Relaxed structures from a DFT study of these cases:
- an O vacancy with added N near the interface of amorphous Al2O3 on bixbyite In2O3(001)
- an O vacancy near the interface of amorphous Al2O3 on bixbyite In2O3(001)

They can include metastable forms and reference structures, such as a clean host or a free molecule. Learned potentials proposed many of the starting structures, and made any amorphous part.

A periodic cell (Al44In48NO137, net moment 1 μB), relaxed in r2SCAN:
230
Lattice="10.1571 0 0 0 10.1571 0 0 0 26.5713" pbc="T T T"
O 6.508 4.052 0.098
O 1.974 4.514 0.274
O 3.89 9.479 0.332
In 2.683 7.78 0.956
In 7.883 2.704 1.107
In 0.093 4.962 1.084
In 7.611 7.761 1.14
In 0.217 9.842 1.065
In 5.297 0.579 1.241
In 2.712 2.786 1.243
In 5.355 5.44 1.254
O 9.314 1.252 2.076
O 1.203 6.447 2.128
O 6.314 9.102 2.12
O 4.21 4.035 2.218
O 4.012 6.796 2.325
O 1.724 9.175 2.399
O 3.666 1.337 2.535
O 8.74 4.144 2.466
O 6.799 6.347 2.512
O 9.079 8.668 2.454
O 6.508 1.751 2.605
O 1.367 3.641 2.673
In 7.824 0.128 3.318
In 2.658 5.252 3.313
In 0.476 7.763 3.646
In 9.973 2.68 3.679
In 5.515 7.768 3.665
In 4.918 2.678 3.759
In 2.659 0.158 3.987
In 7.786 5.228 4.053
O 1.342 1.702 4.822
O 6.438 3.683 4.816
O 9.097 6.815 4.794
O 3.993 8.727 4.752
O 6.784 9.197 4.846
O 8.737 1.272 4.857
O 3.65 4.141 4.895
O 1.72 6.357 4.877
O 9.199 4.033 5.25
O 6.309 6.442 5.225
O 1.238 9.111 5.197
O 4.09 1.339 5.27
In 0.14 0.49 6.213
In 2.672 2.707 6.215
In 7.765 2.696 6.219
In 5.207 4.907 6.229
In 0.144 5.59 6.217
In 2.657 7.782 6.21
In 7.743 7.78 6.203
In 5.214 9.966 6.203
O 6.324 1.36 7.177
O 1.251 4.05 7.197
O 4.085 6.444 7.194
O 9.175 9.114 7.182
O 6.778 4.123 7.548
O 3.622 9.209 7.548
O 1.699 1.279 7.579
O 9.094 1.721 7.632
O 8.717 6.359 7.553
O 6.394 8.745 7.621
O 4.003 3.668 7.665
O 1.323 6.829 7.655
In 7.739 0.157 8.39
In 2.665 5.248 8.418
In 0.477 2.697 8.739
In 4.841 7.797 8.744
In 5.548 2.7 8.75
In 9.928 7.782 8.766
In 2.647 0.159 9.102
In 7.742 5.245 9.076
O 9.094 3.659 9.848
O 6.388 6.824 9.844
O 6.768 1.266 9.939
O 3.995 1.73 9.917
O 1.296 8.754 9.944
O 8.689 9.209 9.949
O 1.693 4.127 9.971
O 3.605 6.384 9.969
O 6.341 4.055 10.299
O 9.154 6.437 10.345
O 4.054 9.149 10.333
O 1.218 1.356 10.369
In 7.762 2.692 11.239
In 5.182 0.529 11.296
In 2.656 2.693 11.301
In 0.121 4.878 11.26
In 5.21 5.602 11.252
In 2.66 7.818 11.313
In 7.684 7.783 11.281
In 0.078 9.987 11.312
O 4.104 4.041 12.163
O 1.217 6.409 12.323
O 6.237 9.125 12.251
O 9.144 1.349 12.394
O 6.405 1.82 12.643
O 8.737 4.094 12.596
O 6.722 6.344 12.636
O 3.989 6.876 12.706
O 9.044 8.759 12.663
O 3.602 1.328 12.817
O 1.353 3.642 12.756
O 1.623 9.153 12.796
In 7.625 0.128 13.434
In 2.706 5.271 13.383
In 4.892 2.775 13.806
In 0.333 7.67 13.764
In 9.968 2.733 13.852
In 5.47 7.753 13.928
In 7.806 5.222 14.088
In 2.588 0.15 14.235
O 3.85 4.301 14.814
O 8.891 6.819 14.772
O 6.952 8.952 14.902
O 4.081 9.042 15.007
O 0.995 1.333 15.065
O 6.618 3.65 15.084
O 8.555 1.244 15.207
O 5.708 1.274 15.209
O 9.272 4.05 15.341
O 2.132 6.271 15.281
O 6.19 6.307 15.425
O 0.709 8.589 15.702
Al 7.126 2.085 15.782
Al 7.993 7.917 15.82
Al 4.744 0.115 16.098
Al 9.925 0.488 16.102
O 3.282 1.119 16.281
Al 6.018 4.819 16.309
Al 3.042 4.898 16.284
O 1.581 3.822 16.367
N 9.541 8.883 16.492
Al 10.153 4.667 16.709
Al 1.913 2.088 16.777
Al 1.618 7.149 16.763
O 4.631 4.092 17.136
O 0.054 6.366 17.24
O 7.49 4.876 17.406
O 7.233 2.062 17.545
O 7.397 7.772 17.482
O 0.552 1.166 17.559
O 5.59 9.851 17.561
O 2.817 6.031 17.681
O 1.464 8.388 18.09
O 9.741 3.859 18.322
Al 9.849 8.098 18.334
Al 7.973 3.436 18.43
Al 7.714 6.319 18.411
O 2.439 2.789 18.467
Al 4.163 3.2 18.573
Al 5.89 8.273 18.586
Al 6.454 0.806 18.723
O 4.158 7.963 18.946
Al 0.722 0.699 19.284
O 4.96 1.775 19.35
O 6.245 6.561 19.3
Al 1.08 3.591 19.371
Al 3.345 6.185 19.425
Al 2.624 8.692 19.369
O 8.98 6.923 19.516
O 9.646 9.555 19.497
O 2.424 0.25 19.744
O 6.901 3.897 19.717
O 4.276 4.545 19.685
O 6.738 9.419 19.656
O 7.696 1.45 19.996
O 0.318 2.185 20.2
O 1.844 4.902 20.242
O 2.176 7.325 20.37
Al 5.966 5.33 20.578
Al 8.201 9.841 20.653
Al 3.94 1.003 20.773
Al 6.524 2.569 20.932
O 4.366 6.274 21.204
Al 8.609 6.787 21.297
O 3.125 2.472 21.512
Al 3.751 4.219 21.454
Al 9.316 2.273 21.607
O 5.557 1.231 21.723
O 7.333 5.68 21.709
Al 1.679 6.149 21.674
O 5.491 3.944 21.797
O 7.912 8.376 21.797
O 3.742 9.504 21.752
O 9.194 0.526 21.986
O 10.077 6.115 22.049
O 7.8 2.951 22.102
Al 4.005 7.72 22.183
O 0.184 3.398 22.532
O 2.535 4.674 22.675
Al 1.863 2.858 22.829
O 1.504 0.973 22.926
O 2.435 7.338 22.887
Al 6.955 4.243 23.088
Al 2.946 10.152 23.197
Al 6.954 8.303 23.346
Al 0.02 0.07 23.392
Al 9.973 4.952 23.441
Al 5.746 1.193 23.476
O 5.229 7.767 23.482
O 0.125 8.567 23.938
O 6.925 10.036 23.965
O 4.121 0.927 24.105
O 6.136 5.417 24.144
O 6.178 2.742 24.15
O 8.436 4.672 24.174
O 7.964 7.377 24.426
O 1.701 3.148 24.603
O 0.888 5.86 24.572
Al 1.776 7.709 24.559
O 2.506 9.362 24.652
O 9.511 1.069 24.756
Al 4.845 6.372 24.887
Al 2.357 4.876 25.176
O 4.134 4.593 25.294
Al 7.489 5.798 25.273
Al 7.944 0.371 25.368
Al 9.456 7.783 25.393
O 3.155 6.816 25.46
Al 0.493 2.257 25.57
Al 5.29 3.275 25.575
Al 3.243 0.484 25.747
O 6.035 6.743 26.278
O 0.891 8.075 26.308
O 8.624 9.164 26.293
O 4.235 2.017 26.42
O 1.608 1.173 26.518
O 6.949 1.197 26.493
O 9.605 3.236 26.537
O 8.804 6.351 26.534

A periodic cell (Al44In48NO137, charge -1), relaxed in r2SCAN:
230
Lattice="10.1571 0 0 0 10.1571 0 0 0 26.5713" pbc="T T T"
O 1.581 1.093 0.009
O 6.591 4.05 0.106
O 1.951 4.568 0.2
O 3.859 9.417 0.325
In 2.624 7.728 0.919
In 0.083 4.956 1.032
In 7.875 2.683 1.144
In 7.57 7.711 1.135
In 0.189 9.794 1.069
In 2.711 2.822 1.172
In 5.269 5.4 1.152
In 5.253 0.541 1.253
O 9.295 1.214 2.084
O 1.167 6.42 2.129
O 6.286 9.071 2.118
O 4.198 4.009 2.223
O 3.967 6.763 2.281
O 1.699 9.131 2.401
O 3.633 1.325 2.52
O 8.751 4.128 2.477
O 6.734 6.288 2.484
O 9.046 8.626 2.46
O 6.484 1.714 2.624
O 1.365 3.617 2.632
In 7.804 0.095 3.315
In 2.639 5.222 3.293
In 0.459 7.735 3.644
In 5.489 7.717 3.633
In 4.893 2.654 3.749
In 9.975 2.661 3.661
In 2.645 0.131 3.963
In 7.761 5.2 4.03
O 3.982 8.689 4.72
O 8.73 1.249 4.845
O 1.335 1.683 4.801
O 6.425 3.654 4.81
O 9.082 6.776 4.778
O 6.768 9.155 4.826
O 3.635 4.116 4.89
O 1.712 6.327 4.86
O 9.191 4.005 5.24
O 6.294 6.41 5.21
O 1.237 9.085 5.189
O 4.078 1.303 5.253
In 0.139 0.47 6.2
In 2.671 2.677 6.209
In 7.763 2.671 6.212
In 5.205 4.871 6.228
In 0.139 5.552 6.206
In 2.656 7.747 6.197
In 7.734 7.748 6.186
In 5.213 9.935 6.179
O 6.32 1.336 7.144
O 9.166 9.087 7.133
O 1.254 4.017 7.189
O 4.082 6.411 7.178
O 1.707 1.25 7.54
O 6.787 4.102 7.54
O 8.709 6.326 7.526
O 3.631 9.177 7.505
O 9.105 1.698 7.615
O 1.321 6.777 7.62
O 6.392 8.719 7.591
O 4.011 3.637 7.653
In 7.735 0.138 8.37
In 2.668 5.21 8.427
In 0.487 2.674 8.746
In 9.925 7.742 8.734
In 4.855 7.764 8.731
In 5.566 2.686 8.766
In 2.675 0.14 9.07
In 7.76 5.222 9.088
O 9.107 3.646 9.831
O 6.405 6.804 9.815
O 1.321 8.72 9.816
O 6.788 1.263 9.899
O 4.007 1.713 9.895
O 3.634 6.347 9.945
O 8.691 9.161 9.877
O 1.696 4.101 9.979
O 1.266 1.333 10.291
O 6.356 4.049 10.293
O 9.189 6.403 10.319
O 4.078 9.122 10.273
In 0.092 9.969 11.212
In 5.191 0.507 11.285
In 2.661 2.65 11.329
In 7.792 2.697 11.266
In 0.124 4.829 11.316
In 5.254 5.604 11.298
In 2.67 7.772 11.255
In 7.7 7.764 11.274
O 4.105 4.036 12.133
O 9.208 1.351 12.222
O 6.271 9.126 12.207
O 1.25 6.367 12.317
O 1.647 9.156 12.536
O 6.389 1.802 12.572
O 8.757 4.096 12.634
O 6.796 6.343 12.606
O 9.081 8.752 12.574
O 4.029 6.914 12.691
O 3.61 1.27 12.789
O 1.358 3.562 12.791
In 7.698 0.149 13.388
In 2.758 5.239 13.412
In 0.336 7.684 13.715
In 4.933 2.73 13.795
In 10.002 2.644 13.971
In 5.491 7.802 13.98
In 2.538 10.113 14.136
In 7.886 5.295 14.164
O 3.897 4.193 14.814
O 8.893 6.979 14.832
O 6.986 8.983 14.839
O 8.561 1.404 14.852
O 6.699 3.652 15.018
O 4.14 9.259 15.115
O 5.737 1.347 15.246
O 2.321 6.212 15.234
O 9.399 4.134 15.349
O 6.029 6.207 15.265
O 1.245 8.659 15.28
O 1.316 1.194 15.354
Al 7.246 2.09 15.717
Al 8.112 8.193 15.904
Al 4.71 0.356 16.236
Al 5.965 4.763 16.198
Al 3.143 4.93 16.298
O 1.7 3.835 16.442
Al 1.75 7.264 16.621
Al 0.628 9.879 16.56
Al 0.155 4.716 16.72
Al 1.953 2.125 16.932
N 9.156 9.236 16.923
O 3.626 1.56 16.966
O 0.325 6.366 17.124
O 4.656 4.143 17.169
O 7.455 4.853 17.306
O 7.141 7.62 17.322
O 7.358 2.087 17.512
O 3.084 6.231 17.603
O 1.84 8.827 17.593
O 5.663 9.938 17.585
O 0.735 1.111 17.764
Al 7.504 6.252 18.329
Al 8.024 3.509 18.358
O 9.774 3.966 18.382
Al 5.897 8.346 18.437
Al 4.103 3.076 18.477
Al 8.857 8.663 18.568
Al 6.61 0.854 18.654
O 2.346 2.924 18.683
O 4.263 8.221 19.058
Al 2.62 8.815 19.135
O 5.975 6.479 19.173
Al 3.755 6.384 19.275
O 7.206 9.29 19.349
O 5.057 1.809 19.44
Al 0.772 0.802 19.48
Al 1.031 3.684 19.544
O 8.667 7.02 19.459
O 6.954 3.915 19.681
O 4.216 4.521 19.674
O 9.733 9.642 19.834
O 2.453 0.274 19.86
O 2.123 7.347 19.984
O 7.615 1.387 20.08
O 0.236 2.27 20.341
Al 5.872 5.238 20.516
O 1.793 4.814 20.697
Al 3.944 1.023 20.803
Al 8.209 9.974 20.833
Al 6.458 2.566 20.891
O 4.313 6.323 21.159
Al 8.405 6.868 21.24
Al 1.464 6.459 21.335
Al 3.603 4.266 21.474
O 3.093 2.445 21.571
O 7.174 5.747 21.676
O 5.564 1.196 21.775
Al 9.331 2.372 21.781
O 5.433 3.927 21.761
O 7.759 8.468 21.826
O 3.769 9.496 21.816
O 9.932 6.244 21.928
O 7.768 3.033 22.064
O 9.102 0.639 22.185
Al 3.972 7.723 22.177
O 0.248 3.46 22.682
O 2.303 7.343 22.686
O 1.467 0.958 22.974
Al 1.948 2.839 22.979
Al 6.872 4.275 23.034
O 2.881 4.455 23.141
Al 2.92 10.149 23.197
Al 9.926 5.062 23.358
Al 6.87 8.319 23.399
Al 0.005 0.075 23.475
Al 5.693 1.192 23.515
O 5.165 7.741 23.514
O 0.075 8.548 23.938
O 6.848 10.025 24.047
O 4.069 0.915 24.149
O 8.393 4.727 24.095
O 6.148 2.739 24.165
O 6.068 5.386 24.157
O 7.915 7.372 24.425
Al 1.721 7.64 24.448
O 0.857 5.885 24.492
O 2.475 9.293 24.62
O 1.738 3.002 24.752
O 9.485 1.02 24.861
Al 4.833 6.386 24.894
Al 2.436 4.808 25.035
Al 7.458 5.77 25.257
O 3.118 6.763 25.298
Al 7.899 0.34 25.419
Al 9.424 7.752 25.391
Al 0.468 2.202 25.643
Al 5.34 3.244 25.637
O 4.224 4.625 25.641
Al 3.197 0.428 25.752
O 6.032 6.769 26.27
O 0.859 8.045 26.305
O 8.582 9.119 26.318
O 4.239 1.975 26.443
O 6.915 1.19 26.532
O 8.782 6.32 26.516
O 9.581 3.208 26.568

A periodic cell (Al44In48NO137, charge +3), relaxed in r2SCAN:
230
Lattice="10.1571 0 0 0 10.1571 0 0 0 26.5713" pbc="T T T"
O 6.528 4.044 0.096
O 1.99 4.507 0.306
O 3.892 9.454 0.34
In 2.686 7.772 0.971
In 7.89 2.688 1.12
In 0.101 4.947 1.109
In 0.222 9.826 1.073
In 5.303 0.559 1.249
In 7.619 7.746 1.153
In 2.722 2.769 1.254
In 5.371 5.426 1.273
O 9.326 1.239 2.089
O 1.212 6.44 2.145
O 6.323 9.091 2.133
O 4.222 4.023 2.225
O 4.019 6.788 2.336
O 1.73 9.171 2.414
O 3.678 1.326 2.546
O 8.746 4.13 2.487
O 6.805 6.339 2.53
O 9.086 8.658 2.467
O 6.516 1.739 2.616
O 1.381 3.63 2.691
In 7.836 0.122 3.32
In 2.666 5.247 3.313
In 9.981 2.675 3.683
In 0.488 7.764 3.652
In 5.521 7.766 3.668
In 4.933 2.674 3.76
In 2.667 0.16 3.992
In 7.802 5.229 4.061
O 1.352 1.706 4.838
O 6.447 3.686 4.829
O 9.111 6.819 4.808
O 4.01 8.734 4.768
O 8.745 1.272 4.869
O 3.664 4.148 4.9
O 1.738 6.361 4.89
O 6.794 9.204 4.859
O 6.324 6.45 5.237
O 1.251 9.116 5.213
O 4.101 1.346 5.282
O 9.212 4.037 5.267
In 0.153 0.5 6.21
In 2.685 2.721 6.205
In 7.78 2.703 6.215
In 5.218 4.916 6.216
In 0.159 5.6 6.213
In 2.671 7.793 6.208
In 7.756 7.791 6.197
In 5.23 9.976 6.198
O 6.337 1.372 7.187
O 1.271 4.068 7.201
O 4.106 6.46 7.199
O 9.186 9.131 7.189
O 1.714 1.297 7.59
O 9.108 1.733 7.643
O 6.792 4.138 7.557
O 8.733 6.383 7.56
O 6.412 8.76 7.634
O 3.637 9.225 7.567
O 4.016 3.683 7.666
O 1.34 6.847 7.669
In 7.754 0.175 8.38
In 2.69 5.27 8.396
In 0.499 2.712 8.723
In 5.568 2.725 8.732
In 4.853 7.821 8.735
In 9.944 7.81 8.749
In 2.675 0.198 9.102
In 7.749 5.274 9.061
O 9.12 3.692 9.831
O 6.788 1.29 9.944
O 4.022 1.78 9.932
O 6.395 6.857 9.866
O 1.31 8.793 9.948
O 1.727 4.15 9.959
O 3.621 6.413 9.967
O 8.711 9.245 9.958
O 6.353 4.088 10.312
O 9.157 6.469 10.337
O 1.257 1.394 10.39
O 4.072 9.192 10.359
In 7.788 2.723 11.204
In 0.161 4.92 11.198
In 5.216 5.636 11.242
In 5.206 0.584 11.285
In 2.684 2.756 11.296
In 7.71 7.817 11.255
In 2.666 7.852 11.29
In 0.109 10.013 11.305
O 4.111 4.117 12.222
O 1.236 6.447 12.243
O 6.265 9.178 12.261
O 9.185 1.386 12.362
O 8.784 4.134 12.555
O 6.439 1.874 12.65
O 6.728 6.398 12.675
O 3.988 6.924 12.695
O 9.053 8.769 12.668
O 3.636 1.415 12.827
O 1.406 3.723 12.769
O 1.611 9.2 12.854
In 7.676 0.186 13.388
In 2.687 5.375 13.431
In 0.331 7.637 13.744
In 10.006 2.807 13.799
In 4.926 2.873 13.784
In 5.466 7.842 13.834
In 7.89 5.248 14.038
In 2.633 0.23 14.209
O 3.929 4.522 14.872
O 8.889 6.836 14.865
O 6.997 9.046 14.933
O 1.805 6.715 15.049
O 4.149 9.096 14.958
O 8.542 1.423 15.087
O 1.027 1.48 15.087
O 6.65 3.761 15.069
O 5.675 1.381 15.238
O 9.342 4.114 15.337
O 6.275 6.438 15.501
O 10.126 9.135 15.497
Al 7.111 2.172 15.763
Al 7.668 7.692 15.826
Al 4.785 0.139 16.099
Al 9.855 0.739 16.059
N 9.031 9.14 16.18
O 3.272 1.082 16.265
O 1.645 3.85 16.346
Al 6.112 4.892 16.341
Al 3.242 4.616 16.458
Al 0.041 4.677 16.738
Al 1.916 2.062 16.765
Al 1.741 7.042 16.75
O 4.793 3.967 17.168
O 0.221 6.354 17.419
O 7.312 2.036 17.517
O 7.564 4.902 17.454
O 2.965 5.984 17.546
O 0.535 1.141 17.559
O 7.348 7.715 17.551
O 5.589 9.824 17.579
O 1.56 8.479 17.774
O 9.806 3.812 18.304
O 2.519 2.809 18.412
Al 8.038 3.401 18.427
Al 7.764 6.332 18.515
Al 4.266 3.124 18.637
Al 5.91 8.226 18.632
Al 6.535 0.748 18.719
O 4.162 7.871 18.944
Al 0.26 7.641 18.96
Al 2.689 8.741 19.148
Al 0.73 0.62 19.288
O 5.041 1.713 19.382
Al 1.128 3.53 19.379
Al 3.326 6.126 19.399
O 6.274 6.521 19.408
O 2.48 0.244 19.642
O 9.812 9.347 19.563
O 6.938 3.799 19.706
O 4.336 4.532 19.673
O 9.037 6.732 19.67
O 6.785 9.367 19.668
O 7.778 1.375 19.981
O 1.786 7.382 20.002
O 1.883 4.931 20.136
O 0.356 2.121 20.176
Al 6.061 5.183 20.556
Al 8.269 9.726 20.671
Al 3.973 0.962 20.798
Al 6.555 2.47 20.94
O 4.008 6.309 21.148
Al 3.756 4.192 21.449
Al 8.62 6.687 21.449
O 3.125 2.448 21.463
Al 9.326 2.207 21.594
O 5.572 1.177 21.745
Al 1.726 6.105 21.673
O 3.718 9.489 21.738
O 5.486 3.916 21.783
O 7.337 5.574 21.752
O 7.927 8.299 21.826
O 9.227 0.459 21.975
O 7.805 2.874 22.108
O 10.132 6.038 22.081
Al 3.982 7.732 22.225
O 0.192 3.355 22.475
O 2.511 4.634 22.627
Al 1.859 2.825 22.828
O 2.354 7.394 22.801
O 1.505 0.962 22.931
Al 6.988 4.17 23.131
Al 2.936 10.14 23.204
Al 0.026 0.043 23.418
O 5.242 7.698 23.449
Al 6.964 8.263 23.381
Al 5.755 1.15 23.505
Al 10.033 4.872 23.484
O 0.114 8.543 23.959
O 6.926 9.991 23.987
O 4.115 0.916 24.101
O 6.19 2.706 24.157
O 8.474 4.613 24.19
O 6.16 5.359 24.163
O 7.978 7.315 24.434
Al 1.759 7.688 24.549
O 1.642 3.183 24.589
O 0.904 5.859 24.589
O 2.517 9.329 24.647
O 9.507 1.054 24.761
Al 4.862 6.304 24.904
Al 2.365 4.89 25.221
O 4.135 4.549 25.288
Al 7.509 5.735 25.305
Al 7.95 0.344 25.388
O 3.161 6.777 25.401
Al 9.461 7.744 25.415
Al 0.484 2.247 25.584
Al 5.303 3.245 25.589
Al 3.243 0.459 25.758
O 6.037 6.713 26.285
O 0.907 8.058 26.32
O 8.629 9.133 26.304
O 4.242 1.99 26.427
O 1.615 1.162 26.51
O 6.952 1.181 26.503
O 9.613 3.224 26.564
O 8.813 6.322 26.558

A periodic cell (Al44In48NO137, charge +3, net moment 2 μB), relaxed in r2SCAN:
230
Lattice="10.1571 0 0 0 10.1571 0 0 0 26.5713" pbc="T T T"
O 6.527 4.047 0.095
O 1.989 4.512 0.302
O 3.891 9.458 0.34
In 2.685 7.776 0.97
In 7.889 2.692 1.118
In 0.1 4.951 1.107
In 7.618 7.75 1.15
In 0.221 9.83 1.071
In 5.302 0.563 1.247
In 2.72 2.774 1.251
In 5.37 5.429 1.272
O 9.324 1.242 2.087
O 1.21 6.444 2.143
O 6.321 9.094 2.131
O 4.22 4.027 2.223
O 4.018 6.791 2.335
O 1.728 9.175 2.412
O 3.676 1.33 2.544
O 8.744 4.133 2.485
O 6.804 6.344 2.528
O 9.084 8.662 2.466
O 6.514 1.743 2.614
O 1.379 3.633 2.688
In 7.833 0.124 3.317
In 2.663 5.251 3.311
In 0.485 7.766 3.649
In 9.978 2.679 3.68
In 5.518 7.77 3.664
In 4.929 2.677 3.757
In 2.664 0.163 3.989
In 7.798 5.232 4.057
O 1.347 1.709 4.836
O 6.443 3.69 4.825
O 9.107 6.822 4.805
O 4.005 8.737 4.765
O 8.742 1.275 4.866
O 3.659 4.15 4.897
O 1.734 6.363 4.888
O 6.79 9.207 4.856
O 6.319 6.453 5.234
O 1.246 9.12 5.21
O 4.096 1.349 5.28
O 9.208 4.04 5.264
In 0.148 0.503 6.206
In 2.68 2.723 6.202
In 7.775 2.705 6.209
In 5.213 4.92 6.212
In 0.154 5.603 6.208
In 2.666 7.796 6.204
In 7.749 7.793 6.194
In 5.224 9.978 6.194
O 6.332 1.374 7.181
O 1.263 4.069 7.197
O 4.1 6.463 7.194
O 9.179 9.134 7.185
O 1.707 1.3 7.59
O 9.102 1.737 7.639
O 6.787 4.139 7.552
O 8.726 6.383 7.556
O 6.406 8.763 7.633
O 3.63 9.227 7.563
O 4.011 3.686 7.662
O 1.333 6.85 7.665
In 7.748 0.178 8.375
In 2.683 5.271 8.388
In 0.49 2.715 8.721
In 5.564 2.727 8.725
In 4.844 7.822 8.731
In 9.935 7.813 8.742
In 2.663 0.197 9.099
In 7.744 5.271 9.057
O 9.113 3.688 9.84
O 6.785 1.298 9.937
O 4.015 1.779 9.92
O 6.386 6.851 9.856
O 1.293 8.799 9.943
O 1.72 4.153 9.952
O 3.612 6.411 9.961
O 8.703 9.25 9.956
O 6.349 4.083 10.31
O 9.15 6.47 10.327
O 1.242 1.397 10.394
O 4.054 9.191 10.354
In 7.779 2.719 11.214
In 0.155 4.927 11.191
In 5.21 5.63 11.234
In 7.7 7.814 11.245
In 5.203 0.585 11.269
In 2.683 2.759 11.285
In 2.645 7.847 11.274
In 0.092 10.018 11.309
O 4.11 4.112 12.218
O 6.257 9.178 12.221
O 1.216 6.453 12.251
O 9.168 1.38 12.402
O 8.774 4.147 12.558
O 6.44 1.858 12.654
O 6.721 6.396 12.668
O 3.966 6.917 12.677
O 9.039 8.759 12.668
O 3.639 1.414 12.811
O 1.403 3.73 12.752
O 1.595 9.206 12.844
In 7.652 0.143 13.417
In 2.679 5.371 13.428
In 10.005 2.824 13.777
In 4.932 2.863 13.78
In 0.325 7.657 13.751
In 5.425 7.861 13.794
In 7.882 5.262 14.047
In 2.637 0.231 14.19
O 3.925 4.504 14.86
O 8.867 6.884 14.898
O 6.881 8.993 14.905
O 1.058 1.512 15.046
O 1.79 6.712 15.047
O 4.085 9.074 14.969
O 6.676 3.713 15.075
O 5.673 1.346 15.224
O 8.529 1.303 15.169
O 9.358 4.12 15.327
O 6.255 6.367 15.474
O 0.095 9.153 15.591
Al 7.104 2.12 15.781
Al 7.547 7.665 15.791
Al 9.947 0.764 16.017
Al 4.774 0.11 16.092
O 3.283 1.093 16.263
Al 6.129 4.842 16.345
O 1.662 3.856 16.355
Al 3.259 4.624 16.451
N 9.327 8.903 16.456
Al 0.058 4.681 16.738
Al 1.953 2.082 16.784
Al 1.768 7.055 16.753
O 4.795 3.948 17.164
O 0.259 6.346 17.425
O 0.557 1.153 17.546
O 7.293 2.037 17.534
O 7.574 4.896 17.456
O 2.999 5.994 17.538
O 7.296 7.704 17.516
O 5.571 9.824 17.587
O 1.601 8.472 17.806
O 9.813 3.808 18.3
O 2.528 2.811 18.427
Al 8.046 3.397 18.433
Al 7.76 6.343 18.498
Al 4.275 3.125 18.646
Al 5.902 8.227 18.637
Al 6.529 0.747 18.726
Al 0.269 7.657 18.946
O 4.166 7.869 18.977
Al 2.697 8.742 19.193
Al 0.741 0.627 19.285
O 5.045 1.716 19.393
Al 1.132 3.536 19.384
Al 3.337 6.125 19.399
O 6.283 6.523 19.412
O 9.034 6.754 19.648
O 9.827 9.36 19.571
O 2.487 0.255 19.654
O 6.946 3.797 19.71
O 4.349 4.539 19.672
O 6.802 9.362 19.657
O 7.779 1.374 19.988
O 1.781 7.383 20.029
O 1.894 4.936 20.13
O 0.356 2.125 20.172
Al 6.074 5.183 20.556
Al 8.28 9.731 20.669
Al 3.973 0.972 20.806
Al 6.558 2.47 20.945
O 4.007 6.304 21.158
Al 8.623 6.695 21.433
O 3.129 2.461 21.466
Al 3.761 4.21 21.455
Al 9.328 2.209 21.595
Al 1.728 6.122 21.665
O 3.719 9.489 21.737
O 5.573 1.179 21.75
O 5.491 3.922 21.785
O 7.347 5.578 21.75
O 7.932 8.304 21.822
O 9.231 0.464 21.978
O 7.808 2.876 22.112
O 10.133 6.046 22.07
Al 3.986 7.733 22.229
O 0.195 3.361 22.47
O 2.507 4.645 22.628
Al 1.861 2.834 22.827
O 2.358 7.403 22.805
O 1.509 0.968 22.929
Al 6.992 4.173 23.132
Al 2.937 10.14 23.205
Al 0.031 0.048 23.419
O 5.248 7.701 23.449
Al 6.97 8.267 23.379
Al 5.758 1.152 23.509
Al 10.034 4.882 23.476
O 0.115 8.547 23.958
O 6.931 9.994 23.987
O 4.117 0.914 24.102
O 6.192 2.709 24.159
O 8.478 4.618 24.188
O 6.163 5.362 24.163
O 7.98 7.319 24.433
Al 1.759 7.692 24.549
O 1.643 3.188 24.588
O 0.903 5.867 24.585
O 2.514 9.335 24.65
O 9.51 1.058 24.762
Al 4.864 6.308 24.904
Al 2.365 4.895 25.216
O 4.135 4.554 25.284
Al 7.512 5.739 25.303
Al 7.954 0.348 25.388
O 3.163 6.782 25.4
Al 9.463 7.747 25.413
Al 0.485 2.253 25.583
Al 5.303 3.25 25.588
Al 3.243 0.464 25.758
O 6.038 6.716 26.285
O 0.907 8.061 26.32
O 8.63 9.136 26.304
O 4.242 1.994 26.426
O 1.615 1.168 26.51
O 6.953 1.183 26.501
O 9.612 3.228 26.564
O 8.814 6.325 26.558
